Relaxed surfaces of MgAl10O16 (R3m)

Miller indices refer to the conventional cell with roughly a = 5.7 Å, c = 27.4 Å. A slab's termination, or an adsorbate's site, needn't be the most stable one. Unless it was free, the lattice is the bulk crystal's, which may come from another functional.

A (0001) slab (20 Al, 2 Mg and 32 O atoms), relaxed in r2SCAN with the first 26 atoms held:
54
Lattice="5.6594 0 0 -2.8297 4.9012 0 0 0 31.0941" pbc="T T F"
Mg 2.83 1.634 11.686
O 0 0 12.24
O -1.241 2.551 12.261
O 1.241 2.551 12.261
O 0 4.701 12.261
Al 0 1.621 13.389
Al -1.426 4.091 13.389
Al 1.426 4.091 13.389
O 1.404 0.811 14.278
O 4.255 0.811 14.278
O 2.83 3.28 14.278
O 0 3.267 14.418
Al 2.83 1.634 14.896
Al 0 3.267 16.198
O 0 1.641 16.84
O 2.83 1.634 16.758
O -1.409 4.081 16.84
O 1.409 4.081 16.84
Al 1.369 0.791 17.719
Al 4.29 0.791 17.719
Al 2.83 3.32 17.719
O 0 0 18.752
O 2.83 0.122 18.932
O 1.521 2.389 18.932
O 4.139 2.389 18.932
Al 0 3.267 19.472
Al 0 0 7.395
O 1.446 0.835 7.671
O 4.214 0.835 7.671
O 2.83 3.232 7.671
O 0 3.267 7.858
Al 2.83 0.016 8.633
Al 1.429 2.443 8.633
Al 4.231 2.443 8.633
O 2.83 1.634 9.635
O 0 1.714 9.887
O -1.345 4.044 9.887
O 1.345 4.044 9.887
Al 0 0 10.49
Al 0 3.267 11.099
Al 2.83 1.634 20.172
Mg 0 0 20.662
O 1.562 0.902 21.289
O 4.097 0.902 21.289
O 2.83 3.097 21.289
O 0 3.267 21.299
Al 2.83 0.033 22.482
Al 1.443 2.434 22.482
Al 4.216 2.434 22.482
O 2.83 1.634 23.375
O 0 1.681 23.384
O -1.374 4.061 23.384
O 1.374 4.061 23.384
Al 0 0 23.647

A (11-20) slab (40 Al, 4 Mg and 64 O atoms), relaxed in r2SCAN:
108
Lattice="9.6107 0 0 -3.3327 9.2185 0 0 0 25.851" pbc="T T F"
O 2.804 8.532 7.082
O 5.789 7.022 7.447
O 2.557 2.624 7.507
O -0.605 4.065 7.454
Al 4.03 7.343 7.468
Al 0.789 2.969 7.596
O 3.467 5.734 7.845
O -0.258 1.683 8.173
Mg -3.202 8.857 8.426
Al 3.079 4.204 8.466
O -0.834 8.797 8.488
Al 6.042 0.136 8.632
Al 3.025 1.213 8.642
O 6.391 3.902 8.637
Al 6.239 5.746 8.609
O 4.79 1.453 8.739
Al 7.962 2.93 8.658
O 1.352 4.15 8.937
Al -0.235 5.187 8.888
O -1.69 6.209 8.875
O 4.386 8.475 8.922
O 7.12 1.72 9.85
Al 5.447 2.75 9.936
O 4.002 3.914 9.917
Al -0.998 7.601 9.883
O -0.799 3.809 10.01
O 0.486 6.376 10.045
O 2.051 1.742 10.071
O 5.307 6.319 10.25
O 2.278 8.478 10.17
Al 3.835 7.563 10.322
O -2.606 8.558 10.283
Al 0.849 3.023 10.365
Al 7.89 1.164 11.444
O 4.894 1.701 11.438
O 6.043 3.916 11.397
Al 4.506 4.968 11.368
O -0.26 8.67 11.409
Al 1.536 0.622 11.48
O -0.025 1.785 11.518
Mg 7.85 4.627 11.524
Al 1.329 5.824 11.519
O 3.11 6.31 11.522
O -1.767 6.543 11.524
Al 1.443 9.191 11.549
Al 6.281 7.467 11.565
O 4.628 8.542 11.646
O 1.361 4.071 11.672
Al 5.416 2.819 12.751
Al -0.909 7.537 12.822
O -2.487 8.603 12.756
O 2.144 1.735 12.895
O 7.085 1.815 12.94
O 3.996 4.027 12.871
O 5.418 6.424 12.911
Al 0.757 2.928 13.029
O 0.478 6.345 12.956
O 2.329 8.636 12.98
O -0.821 3.994 13.095
Al 3.75 7.429 13.1
O 6.294 3.933 14.205
O -0.305 8.68 14.179
Mg 9.516 0.018 14.327
Al 2.996 1.215 14.332
O 4.776 1.701 14.329
O -0.1 1.934 14.327
Al 7.947 2.857 14.286
Al 3.109 4.582 14.302
O -1.691 6.395 14.333
O 1.406 4.06 14.442
Al -0.13 5.231 14.371
Al 6.223 5.773 14.407
O 3.227 6.31 14.413
Al 6.173 0.359 14.483
O 4.377 8.525 14.454
Al 5.502 2.954 15.529
Al -0.817 7.633 15.486
O 6.973 1.71 15.601
O -0.939 3.949 15.568
O 3.944 3.868 15.681
O 2.153 1.766 15.806
O 0.385 6.351 15.78
O -2.466 8.418 15.841
Al 3.781 7.36 15.915
O 2.335 8.523 15.934
Al 0.669 2.991 15.968
O 5.454 6.329 16.001
O 6.052 3.865 16.929
O -0.315 8.759 16.914
Al 1.431 0.578 16.963
O -0.024 1.599 16.976
O 3.123 6.062 17.112
Al 7.906 1.137 17.242
Al 4.376 4.745 17.219
Al 1.359 5.822 17.209
Al 6.296 7.539 17.193
O 4.725 8.511 17.214
Mg -1.535 4.248 17.425
O 0.832 4.187 17.363
Al 1.413 8.814 17.385
O -1.924 6.292 17.678
O 5.134 1.125 18.006
O 0.891 7.234 18.344
Al -0.877 7.579 18.255
O 7.455 2.412 18.404
Al 5.696 2.734 18.383
O -2.272 8.674 18.397
O 4.47 3.923 18.769

A (10-11) slab (30 Al, 3 Mg and 48 O atoms), relaxed in r2SCAN with the first 27 atoms held:
81
Lattice="5.6594 0 0 -2.8297 9.1847 0 0 0 27.6415" pbc="T T F"
O 2.83 0.841 11.994
O -1.409 5.514 11.983
O 1.409 5.514 11.983
O 0 0.897 12.187
Al 0 8.249 12.315
Al 1.426 2.116 12.587
Al 4.233 2.116 12.587
Al 2.83 6.514 12.575
Al 0 5.027 12.897
O 2.83 3.135 13.227
O 0 3.275 13.214
O -1.521 7.874 13.275
O 1.521 7.874 13.275
Al 0 0.013 13.804
O 1.241 1.28 14.303
O 4.418 1.28 14.303
O 0 5.948 14.384
O 2.83 5.868 14.406
Al 2.83 4.036 14.737
Al 0 2.556 15.017
Al -1.369 6.964 15.064
Al 1.369 6.964 15.064
Mg 2.83 0.877 15.308
O 2.83 8.277 15.506
O 1.404 3.574 15.657
O 4.255 3.574 15.657
O 0 8.122 15.658
O -1.425 4.752 7.08
O 1.425 4.752 7.08
O 2.83 0.138 7.305
O 2.83 9.16 7.27
Al 0 5.419 7.738
Al 2.83 7.485 7.787
Al 1.399 1.121 7.871
Al 4.26 1.121 7.871
Al 2.83 4.224 7.906
O 0 2.253 8.285
O 2.83 2.41 8.292
O -1.272 7.019 8.442
O 1.272 7.019 8.442
Al 0 8.293 8.96
O 1.588 0.38 9.52
O 4.071 0.38 9.52
O 2.83 5.079 9.5
O 0 4.961 9.582
Al 0 3.144 9.87
Al 2.83 1.693 10.216
Al -1.459 6.046 10.248
Al 1.459 6.046 10.248
Mg 2.83 9.155 10.56
O 0 7.388 10.67
O 1.416 2.685 10.792
O 4.243 2.685 10.792
O 2.83 7.228 10.793
O 0 1.727 16.785
O -1.433 6.373 16.789
O 1.433 6.373 16.789
O 2.83 1.78 17.026
Al 2.83 9.157 17.104
Al 0 7.338 17.408
Al 1.399 2.996 17.451
Al 4.261 2.996 17.451
Al 2.83 5.907 17.749
O 2.83 4.156 18.014
O -1.32 8.748 18
O 1.32 8.748 18
O 0 4.001 18.057
Al 2.83 0.903 18.679
O 1.588 2.137 19.172
O 4.071 2.137 19.172
O 0 6.708 19.226
O 2.83 6.841 19.252
Al 0 4.86 19.664
Al -1.479 8.011 19.734
Al 1.479 8.011 19.734
Al 2.83 3.603 19.846
Mg 0 1.81 20.226
O 0 8.968 20.196
O 2.83 8.999 20.433
O 1.411 4.359 20.502
O 4.249 4.359 20.502

A (10-14) slab (30 Al, 3 Mg and 48 O atoms), relaxed in r2SCAN with the first 37 atoms held:
81
Lattice="5.6594 0 0 0 11.1532 0 0 0 26.2308" pbc="T T F"
O 2.83 4.177 11.127
O 0 6.762 11.132
O 2.83 1.261 11.228
O 0 4.115 11.181
O 0 9.692 11.18
Al 1.404 11.098 11.164
Al 4.256 11.098 11.164
O 0 1.14 11.3
Al 1.46 5.387 11.301
Al 4.199 5.387 11.301
O 2.83 6.688 11.336
O 2.83 9.826 11.331
Al 0 8.229 12.239
Al 0 2.606 12.272
O 1.409 5.619 13.122
O 4.251 5.619 13.122
O 1.588 11.086 13.073
O 4.071 11.086 13.073
Al 2.83 1.392 13.165
Al 2.83 6.777 13.223
Al 2.83 9.728 13.171
O 1.426 2.587 13.301
O 4.234 2.587 13.301
O 1.521 8.306 13.267
O 4.139 8.306 13.267
Mg 0 0.004 14.153
Al 0 5.575 14.157
Al 1.426 2.817 15.136
Al 4.233 2.817 15.136
O 0 7.048 15.099
O 2.83 9.634 15.104
O 2.83 1.411 15.152
O 0 4.133 15.2
O 2.83 6.986 15.153
O 2.83 4.012 15.272
Al 1.369 8.259 15.273
Al 4.29 8.259 15.273
O 0 2.749 6.804
O 2.83 3.863 7.199
O 2.83 6.927 7.24
O 2.83 9.394 7.184
O 2.83 1.288 7.278
O 0 6.96 7.278
Al 1.407 8.187 7.342
Al 4.253 8.187 7.342
O 0 9.418 7.267
Al 1.564 2.555 7.429
Al 4.096 2.555 7.429
Al 2.83 5.418 8.14
Al 2.83 10.855 8.209
Al 0 9.698 9.116
O 1.379 2.767 9.181
O 4.281 2.767 9.181
O 1.288 5.381 9.231
O 4.371 5.381 9.231
Al 0 6.828 9.151
O 1.252 8.185 9.17
O 4.407 8.185 9.17
O 1.417 10.88 9.287
O 4.243 10.88 9.287
Al 0 3.926 9.382
Al 2.83 2.704 10.218
Mg 2.83 8.281 10.237
O 0 1.602 15.232
O 0 9.524 15.222
Al 2.83 5.553 16.255
Al 2.83 11.107 16.267
Al 0 1.338 17.022
O 1.216 2.734 17.142
O 4.443 2.734 17.142
Al 0 4.3 17.083
O 1.408 8.491 17.089
O 4.251 8.491 17.089
Al 0 9.721 17.092
O 1.246 11.144 17.096
O 4.413 11.144 17.096
O 1.497 5.228 17.338
O 4.162 5.228 17.338
Mg 2.83 3.633 17.798
Al 2.83 8.625 18.175
O 2.83 9.376 19.606
